Relaxed crystal structures

HfTaNb14 (Cmmm), relaxed in r2SCAN:
{"group": "Cmmm", "cell": {"a": 6.638, "b": 9.464, "c": 9.291}, "sites": [["Hf", "2a", 0, 0, 0], ["Ta", "2b", 0.5, 0, 0], ["Nb", "2c", 0.5, 0, 0.5], ["Nb", "2d", 0, 0, 0.5], ["Nb", "4e", 0.25, 0.25, 0], ["Nb", "4f", 0.25, 0.25, 0.5], ["Nb", "8n", 0, 0.249, 0.2469], ["Nb", "8o", 0.2536, 0, 0.2584]]}

HfTa2B6 (P6/mmm), relaxed in r2SCAN:
{"group": "P6/mmm", "cell": {"a": 5.378, "c": 3.354}, "sites": [["Hf", "1a", 0, 0, 0], ["Ta", "2c", "1/3", "2/3", 0], ["B", "6k", 0.3349, 0, 0.5]]}

HfTa2B6 (P6/mmm), relaxed in r2SCAN:
{"group": "P6/mmm", "cell": {"a": 3.109, "c": 10.05}, "sites": [["Hf", "1a", 0, 0, 0], ["Ta", "2e", 0, 0, 0.3389], ["B", "4h", "1/3", "2/3", 0.1724], ["B", "2d", "1/3", "2/3", 0.5]]}
